Relaxed structures: R-3 CaPdF6(01-12) on P42/mbc SeO2(100)

3 cells of CaPdF6(01-12) on 2 of SeO2(100), with [2-1-10] along [001]; the film is strained by +0.0% and −3.6% in the plane and +0.6% along its normal. The learned potential PET-MAD placed the film on the substrate, for up to three pairs of terminations. DFT then relaxed up to 6 Å on each side of the interface, with the rest of the substrate held and the rest of the film rigid, and the same atoms of each slab alone.

The interface (15 Ca, 90 F, 80 O, 15 Pd and 40 Se atoms), relaxed in r2SCAN+rVV10:
240
Lattice="5.0592 0 0 0 16.4874 0 0 0 53.76" pbc="T T F"
O 5.044 2.524 6.551
O 5.044 10.768 6.551
Se 5.049 2.302 8.124
Se 5.049 10.546 8.124
O 1.252 0.961 8.31
O 3.795 0.953 8.325
O 1.252 9.204 8.31
O 3.795 9.197 8.325
O 2.537 3.682 8.483
O 2.537 11.926 8.483
Se 2.529 5.262 8.842
Se 2.529 13.506 8.842
Se 2.516 1.067 9.547
Se 2.516 9.311 9.547
O 2.512 7.723 10.008
O 2.512 15.967 10.008
O 1.21 5.241 10.05
O 3.812 5.259 10.096
O 1.21 13.484 10.05
O 3.812 13.502 10.096
Se 5.05 6.588 10.231
Se 5.05 14.831 10.231
O 5.055 1.466 10.895
O 5.055 9.709 10.895
O 0.01 6.756 11.842
O 0.01 14.999 11.842
Se 5.058 1.723 12.499
Se 5.058 9.966 12.499
O 1.27 3.013 12.559
O 3.791 3.016 12.562
O 1.27 11.256 12.559
O 3.791 11.26 12.562
O 2.53 0.502 12.847
O 2.53 8.746 12.847
Se 2.53 7.13 13.132
Se 2.53 15.373 13.132
Se 2.53 3.008 13.85
Se 2.53 11.251 13.85
O 2.53 4.624 14.134
O 2.53 12.868 14.134
Se 0 5.824 14.438
O 1.265 7.114 14.422
O 3.794 7.114 14.422
Se 0 14.068 14.438
O 1.265 15.357 14.422
O 3.794 15.357 14.422
O 0 2.704 15.049
O 0 10.948 15.049
O 0 5.539 16.054
O 0 13.783 16.054
O 1.265 1.13 16.682
O 3.794 1.13 16.682
Se 0 2.42 16.666
O 1.265 9.374 16.682
O 3.794 9.374 16.682
Se 0 10.664 16.666
O 2.53 3.619 16.969
O 2.53 11.863 16.969
Se 2.53 5.236 17.254
Se 2.53 13.48 17.254
Se 2.53 1.114 17.972
Se 2.53 9.358 17.972
O 2.53 7.741 18.256
O 2.53 15.985 18.256
O 1.265 5.252 18.544
O 3.794 5.252 18.544
O 1.265 13.495 18.544
O 3.794 13.495 18.544
Se 0 6.542 18.559
Se 0 14.786 18.559
O 0 1.417 19.171
O 0 9.661 19.171
O 0 6.826 20.176
O 0 15.07 20.176
Se 0 1.702 20.788
O 1.265 2.992 20.804
O 3.794 2.992 20.804
Se 0 9.946 20.788
O 1.265 11.236 20.804
O 3.794 11.236 20.804
O 2.53 0.502 21.091
O 2.53 8.746 21.091
Se 2.53 7.13 21.376
Se 2.53 15.373 21.376
Se 2.53 3.008 22.093
Se 2.53 11.251 22.093
O 2.536 4.617 22.358
O 2.532 12.851 22.39
Se 5.057 5.824 22.667
O 1.266 7.115 22.657
O 3.797 7.119 22.652
Se 0.001 14.066 22.672
O 1.267 15.358 22.66
O 3.794 15.357 22.657
O 0.067 2.579 23.376
O 0.03 10.818 23.453
O 5.045 5.524 24.265
O 5.058 13.747 24.265
Se 5.05 2.446 24.999
O 3.75 1.192 25.059
O 2.324 3.559 25.058
O 3.692 9.419 25.127
Se 4.977 10.686 25.066
O 1.152 1.09 25.327
O 2.492 11.873 25.296
O 1.09 9.31 25.379
Se 2.378 5.146 25.474
Se 2.518 13.493 25.585
Se 2.563 1.182 26.434
Se 2.491 9.305 26.485
O 3.722 4.962 26.622
O 2.548 7.706 26.718
O 2.615 16.074 26.727
O 1.191 5.087 26.802
O 1.256 13.526 26.837
O 3.822 13.486 26.798
Se 5.053 14.839 26.803
Se 4.91 6.298 26.95
F 0.743 2.339 28.261
O 0.005 15.307 28.338
O 4.771 6.303 28.538
F 0.716 8.921 28.952
F 0.198 12.52 29.239
F 2.674 14.108 29.301
F 2.173 6.379 29.395
F 2.367 0.645 29.472
F 2.969 3.316 29.47
F 3.216 8.822 29.715
F 2.487 11.452 29.889
Pd 1.475 2.247 30.026
Ca 3.929 15.729 30.322
Ca 3.876 5.228 30.381
Pd 1.637 7.944 30.36
Ca 4.514 10.542 30.397
Pd 1.595 13.05 30.462
F 5.048 1.189 30.595
F 0.625 3.874 30.564
F 0.093 7.05 31.039
F 0.73 14.652 31.028
F 1.154 9.445 31.412
F 0.567 12.054 31.71
F 2.239 2.07 31.793
F 2.568 7.133 31.831
F 2.887 13.35 31.844
F 3.449 4.703 32.498
F 3.573 10.271 32.454
F 3.472 15.876 32.511
F 0.858 5.274 33.44
F 4.98 2.73 33.508
F 5.005 13.745 33.55
F 0.871 16.276 33.466
F 4.989 8.21 33.566
F 0.978 10.694 33.672
Ca 1.863 1.691 34.046
Ca 1.869 12.685 34.045
Pd 4.364 4.42 34.146
Ca 1.849 7.174 34.113
Pd 4.381 9.918 34.164
Pd 4.366 15.434 34.152
F 3.713 0.605 34.767
F 2.808 3.574 34.815
F 3.713 6.101 34.767
F 2.808 9.07 34.815
F 3.713 11.597 34.767
F 2.808 14.566 34.815
F 0.164 4.114 35.818
F 0.164 9.61 35.818
F 0.164 15.106 35.818
F 0.992 1.404 36.232
F 0.992 6.899 36.232
F 0.992 12.395 36.232
F 3.406 1.948 37.234
F 3.406 7.444 37.234
F 3.406 12.939 37.234
F 2.5 4.917 37.28
F 2.5 10.413 37.28
F 2.5 15.909 37.28
Pd 1.843 1.093 37.919
Ca 4.371 3.843 37.919
Pd 1.843 6.589 37.919
Ca 4.371 9.338 37.919
Pd 1.843 12.085 37.919
Ca 4.371 14.834 37.919
F 0.279 0.239 38.602
F 1.184 2.766 38.554
F 0.279 5.735 38.602
F 1.184 8.261 38.554
F 0.279 11.231 38.602
F 1.184 13.757 38.554
F 2.693 0.779 39.605
F 2.693 6.274 39.605
F 2.693 11.77 39.605
F 3.522 3.564 40.019
F 3.522 9.06 40.019
F 3.522 14.556 40.019
F 0.876 4.108 41.021
F 0.876 9.604 41.021
F 0.876 15.1 41.021
F 5.03 1.582 41.067
F 5.03 7.078 41.067
F 5.03 12.573 41.067
Ca 1.841 0.507 41.706
Pd 4.372 3.254 41.706
Ca 1.841 6.003 41.706
Pd 4.372 8.75 41.706
Ca 1.841 11.499 41.706
Pd 4.372 14.245 41.706
F 3.731 4.935 42.344
F 3.731 10.431 42.344
F 3.731 15.927 42.344
F 2.815 2.395 42.394
F 2.815 7.891 42.394
F 2.815 13.387 42.394
F 0.218 2.937 43.363
F 0.218 8.433 43.363
F 0.218 13.928 43.363
F 1.149 0.248 43.872
F 1.149 5.744 43.872
F 1.149 11.239 43.872
F 3.598 0.734 44.903
F 2.673 3.672 44.878
F 3.598 6.23 44.903
F 2.673 9.168 44.878
F 3.598 11.725 44.903
F 2.673 14.664 44.878
Ca 4.611 2.629 45.441
Ca 4.611 8.125 45.441
Ca 4.611 13.621 45.441
Pd 2.038 5.346 45.558
Pd 2.038 10.841 45.558
Pd 2.038 16.337 45.558
F 1.385 1.528 46.237
F 0.476 4.471 46.229
F 1.385 7.024 46.237
F 0.476 9.967 46.229
F 1.385 12.52 46.237
F 0.476 15.463 46.229
F 2.933 4.949 47.162
F 2.933 10.445 47.162
F 2.933 15.941 47.162

The strained slab of R-3 CaPdF6(01-12) alone (15 Ca, 90 F and 15 Pd atoms), relaxed in r2SCAN+rVV10:
120
Lattice="5.0592 0 0 0 16.4874 0 0 0 32" pbc="T T F"
F 0.519 2.547 6.678
F 0.723 8.835 7.117
F 0.321 12.464 7.226
F 2.228 6.373 7.402
F 2.735 14.103 7.384
F 2.107 0.6 7.7
F 2.872 3.253 7.763
F 3.225 8.782 8.018
F 2.541 11.467 8.178
Pd 1.344 2.249 8.328
Ca 4.584 10.489 8.446
Pd 1.632 7.855 8.476
Pd 1.582 13.077 8.528
Ca 3.758 5.12 8.578
Ca 3.727 15.822 8.56
F 0.613 14.702 8.846
F 4.884 1.221 8.891
F 0.606 3.917 8.937
F 0.046 6.878 8.905
F 1.085 9.289 9.593
F 0.499 12.109 9.753
F 2.512 6.957 9.948
F 2.219 1.922 10.048
F 2.757 13.514 9.983
F 3.586 10.271 10.606
F 3.405 4.652 10.689
F 3.432 15.893 10.721
F 0.834 5.27 11.618
F 0.853 16.256 11.633
F 4.963 2.713 11.696
F 4.963 8.189 11.732
F 4.995 13.747 11.688
F 0.944 10.705 11.787
Ca 1.839 1.676 12.246
Ca 1.859 12.679 12.2
Pd 4.347 4.404 12.325
Ca 1.841 7.163 12.265
Pd 4.366 9.908 12.324
Pd 4.351 15.424 12.331
F 3.698 0.593 12.942
F 3.698 6.089 12.942
F 3.698 11.585 12.942
F 2.793 3.562 12.991
F 2.793 9.058 12.991
F 2.793 14.554 12.991
F 0.149 4.102 13.993
F 0.149 9.598 13.993
F 0.149 15.093 13.993
F 0.977 1.392 14.407
F 0.977 6.887 14.407
F 0.977 12.383 14.407
F 3.391 1.936 15.409
F 3.391 7.431 15.409
F 3.391 12.927 15.409
F 2.485 4.905 15.455
F 2.485 10.401 15.455
F 2.485 15.896 15.455
Pd 1.828 1.081 16.094
Ca 4.356 3.83 16.095
Pd 1.828 6.577 16.094
Ca 4.356 9.326 16.095
Pd 1.828 12.073 16.094
Ca 4.356 14.822 16.095
F 1.169 2.753 16.729
F 1.169 8.249 16.729
F 1.169 13.745 16.729
F 0.264 0.227 16.777
F 0.264 5.723 16.777
F 0.264 11.218 16.777
F 2.678 0.766 17.78
F 2.678 6.262 17.78
F 2.678 11.758 17.78
F 3.506 3.552 18.194
F 3.506 9.048 18.194
F 3.506 14.544 18.194
F 5.015 1.57 19.242
F 0.861 4.096 19.196
F 5.015 7.066 19.242
F 0.861 9.592 19.196
F 5.015 12.561 19.242
F 0.861 15.088 19.196
Ca 1.826 0.495 19.882
Pd 4.357 3.242 19.881
Ca 1.826 5.991 19.882
Pd 4.357 8.737 19.881
Ca 1.826 11.487 19.882
Pd 4.357 14.233 19.881
F 3.716 4.923 20.52
F 3.716 10.419 20.52
F 3.716 15.915 20.52
F 2.8 2.383 20.569
F 2.8 7.879 20.569
F 2.8 13.375 20.569
F 0.203 2.925 21.538
F 0.203 8.421 21.538
F 0.203 13.916 21.538
F 1.134 0.236 22.047
F 1.134 5.731 22.047
F 1.134 11.227 22.047
F 3.583 0.722 23.078
F 2.658 3.66 23.054
F 3.583 6.217 23.078
F 2.658 9.156 23.054
F 3.583 11.713 23.078
F 2.658 14.652 23.054
Ca 4.596 2.617 23.616
Ca 4.596 8.113 23.616
Ca 4.596 13.608 23.616
Pd 2.023 5.333 23.733
Pd 2.023 10.829 23.733
Pd 2.023 16.325 23.733
F 1.37 1.516 24.412
F 0.461 4.459 24.405
F 1.37 7.012 24.412
F 0.461 9.955 24.405
F 1.37 12.507 24.412
F 0.461 15.451 24.405
F 2.917 4.937 25.337
F 2.917 10.433 25.337
F 2.917 15.929 25.337
